Relaxed structures from a DFT study of C on Si's site next to Zn on Si's site in Si (Fd-3m)

They can include metastable forms, forms that only their symmetry keeps from distorting, and reference structures, such as a clean host or a free molecule. Many lattices were held, and may come from another functional. Learned potentials proposed many of the starting structures, and made any amorphous part.

A supercell with the defect (1 C, 214 Si and 1 Zn atoms, charge -2), relaxed in r2SCAN:
216
Lattice="16.3327 0 0 0 0 16.3327 0 -16.3327 0" pbc="T T T"
Si 0.432 -15.836 0.497
Si 14.478 -1.794 0.494
Si 6.109 -15.665 0.669
Si 11.576 -15.645 0.688
Si 3.342 -12.992 0.664
Si 8.846 -12.933 0.68
Si 14.284 -12.937 0.688
Si 0.678 -10.211 0.677
Si 6.108 -10.223 0.676
Si 11.572 -10.207 0.68
Si 3.4 -7.48 0.68
Si 8.862 -7.469 0.675
Si 14.305 -7.468 0.666
Si 6.12 -4.762 0.68
Si 0.724 -4.745 0.668
Si 11.632 -4.702 0.661
Si 3.388 -2.083 0.673
Si 8.85 -2.039 0.677
Si 15.671 -3.319 1.939
Si 1.961 -0.696 1.941
Si 4.745 -14.303 2.03
Si 10.207 -14.29 2.042
Si 15.654 -14.338 1.994
Si 2.036 -11.584 2.032
Si 7.481 -11.571 2.039
Si 12.93 -11.567 2.042
Si 4.76 -8.848 2.037
Si 10.212 -8.841 2.038
Si 15.652 -8.842 2.037
Si 2.032 -6.128 2.045
Si 7.488 -6.121 2.037
Si 12.944 -6.104 2.028
Si 4.77 -3.392 2.048
Si 10.225 -3.395 2.031
Si 7.483 -0.68 2.037
Si 12.979 -0.683 1.992
Si 3.342 -15.67 3.341
Si 14.311 -4.702 3.339
Si 8.846 -15.652 3.4
Si 14.283 -15.646 3.396
Si 0.671 -12.962 3.372
Si 6.113 -12.939 3.394
Si 11.568 -12.929 3.404
Si 3.396 -10.216 3.395
Si 8.846 -10.207 3.4
Si 14.292 -10.207 3.4
Si 0.683 -7.488 3.405
Si 6.125 -7.486 3.399
Si 11.579 -7.473 3.393
Si 3.404 -4.765 3.399
Si 8.855 -4.757 3.394
Si 0.683 -2.043 3.386
Si 6.128 -2.042 3.407
Si 11.601 -2.03 3.371
Si 2.035 -14.3 4.748
Si 15.653 -11.587 4.745
Si 15.652 -6.092 4.73
Si 12.94 -3.395 4.746
Si 4.732 -0.679 4.732
Si 10.227 -0.68 4.745
Si 7.481 -14.294 4.761
Si 12.929 -14.29 4.765
Si 4.76 -11.572 4.761
Si 10.207 -11.568 4.764
Si 2.037 -8.852 4.763
Si 7.485 -8.846 4.762
Si 12.933 -8.841 4.76
Si 4.763 -6.124 4.762
Si 10.212 -6.121 4.76
Si 2.041 -3.401 4.758
Si 7.492 -3.399 4.764
Si 15.652 -0.68 4.75
Si 0.677 -15.656 6.122
Si 6.108 -15.658 6.112
Si 11.571 -15.652 6.126
Si 3.396 -12.939 6.118
Si 8.845 -12.933 6.126
Si 14.292 -12.933 6.125
Si 0.677 -10.218 6.115
Si 6.123 -10.21 6.124
Si 11.572 -10.207 6.126
Si 3.401 -7.487 6.124
Si 8.848 -7.484 6.123
Si 14.297 -7.469 6.109
Si 0.68 -4.76 6.121
Si 6.125 -4.762 6.124
Si 11.578 -4.757 6.116
Si 3.398 -2.041 6.122
Si 8.857 -2.037 6.115
Si 14.294 -2.039 6.121
Si 4.759 -14.296 7.486
Si 10.21 -14.294 7.491
Si 15.652 -14.295 7.489
Si 2.037 -11.57 7.481
Si 7.485 -11.571 7.487
Si 12.933 -11.571 7.49
Si 4.762 -8.847 7.486
Si 10.209 -8.846 7.486
Si 15.652 -8.849 7.482
Si 2.04 -6.123 7.486
Si 7.486 -6.124 7.486
Si 12.935 -6.121 7.483
Si 4.762 -3.401 7.487
Si 10.208 -3.399 7.48
Si 15.654 -3.399 7.488
Si 2.038 -0.683 7.489
Si 7.488 -0.681 7.483
Si 12.934 -0.68 7.488
Si 0.682 -12.928 8.845
Si 6.124 -12.934 8.848
Si 3.4 -10.21 8.847
Si 8.848 -10.21 8.849
Si 6.123 -7.485 8.849
Si 11.572 -7.486 8.847
Si 8.847 -4.762 8.846
Si 11.565 -2.042 8.844
Si 3.399 -15.654 8.854
Si 8.86 -15.658 8.864
Si 14.303 -15.665 8.862
Si 11.577 -12.939 8.859
Si 14.296 -10.223 8.863
Si 0.676 -7.482 8.851
Si 3.393 -4.755 8.856
Si 14.291 -4.762 8.852
Si 0.678 -2.041 8.862
Si 6.12 -2.037 8.852
Si 2.03 -14.288 10.206
Si 7.486 -14.296 10.213
Si 12.942 -14.303 10.227
Si 4.762 -11.571 10.21
Si 10.211 -11.572 10.211
Si 15.651 -11.601 10.239
Si 2.04 -8.846 10.21
Si 7.486 -8.847 10.209
Si 12.935 -8.848 10.211
Si 4.761 -6.122 10.21
Si 10.21 -6.124 10.209
Si 15.664 -6.106 10.226
Si 2.036 -3.399 10.233
Si 7.485 -3.401 10.209
Si 12.924 -3.392 10.201
Si 4.744 -0.694 10.228
Si 10.24 -0.679 10.24
Si 15.657 -0.686 10.241
Si 0.719 -15.665 11.588
Si 6.117 -15.654 11.573
Si 11.63 -15.67 11.629
Si 14.308 -12.992 11.629
Si 3.402 -12.936 11.569
Si 8.853 -12.938 11.576
Si 0.679 -10.212 11.573
Si 6.125 -10.21 11.571
Si 11.577 -10.216 11.575
Si 3.393 -7.477 11.578
Si 8.848 -7.487 11.571
Si 14.292 -7.48 11.571
Si 6.116 -4.755 11.579
Si 11.573 -4.765 11.568
Si 0.65 -4.72 11.613
Si 14.298 -2.083 11.584
Si 3.357 -2.015 11.614
Si 8.849 -2.041 11.573
Si 4.766 -14.288 12.942
Si 10.223 -14.301 12.936
Si 2.04 -11.575 12.932
Si 7.491 -11.57 12.935
Si 12.94 -11.584 12.936
Si 10.208 -8.852 12.934
Si 4.762 -8.846 12.932
Si 15.654 -8.843 12.933
Si 2.037 -6.098 12.934
Si 7.485 -6.123 12.932
Si 12.927 -6.128 12.939
Si 4.738 -3.399 12.935
Si 10.214 -3.401 12.931
Si 7.482 -0.683 12.934
Si 15.666 -14.391 13.011
Si 15.68 -3.323 13.003
Si 1.964 -0.713 13.007
Si 13.03 -0.696 13.01
Si 14.303 -4.745 14.248
Si 3.384 -15.665 14.252
Si 8.85 -15.656 14.294
Si 11.6 -12.962 14.3
Si 0.682 -12.948 14.29
Si 6.126 -12.928 14.29
Si 3.398 -10.212 14.292
Si 8.857 -10.218 14.294
Si 14.295 -10.211 14.294
Si 0.679 -7.472 14.292
Si 6.121 -7.482 14.296
Si 11.567 -7.488 14.288
Si 8.85 -4.76 14.292
Si 3.359 -4.72 14.321
Si 6.11 -2.041 14.294
Si 11.585 -2.043 14.289
Si 14.475 -15.836 14.539
Zn 0.44 -1.807 14.532
Si 1.961 -14.391 15.638
Si 4.746 -6.106 15.641
Si 15.66 -6.088 15.644
Si 1.969 -3.323 15.624
Si 13.032 -3.319 15.633
Si 4.731 -0.686 15.648
Si 7.483 -14.295 15.653
Si 12.978 -14.338 15.65
Si 4.733 -11.601 15.653
Si 10.227 -11.587 15.652
Si 15.652 -11.581 15.652
Si 2.039 -8.843 15.65
Si 7.489 -8.849 15.652
Si 12.935 -8.842 15.652
Si 10.242 -6.092 15.652
Si 7.483 -3.399 15.65
Si 10.221 -0.679 15.652
C 15.526 -0.55 15.778
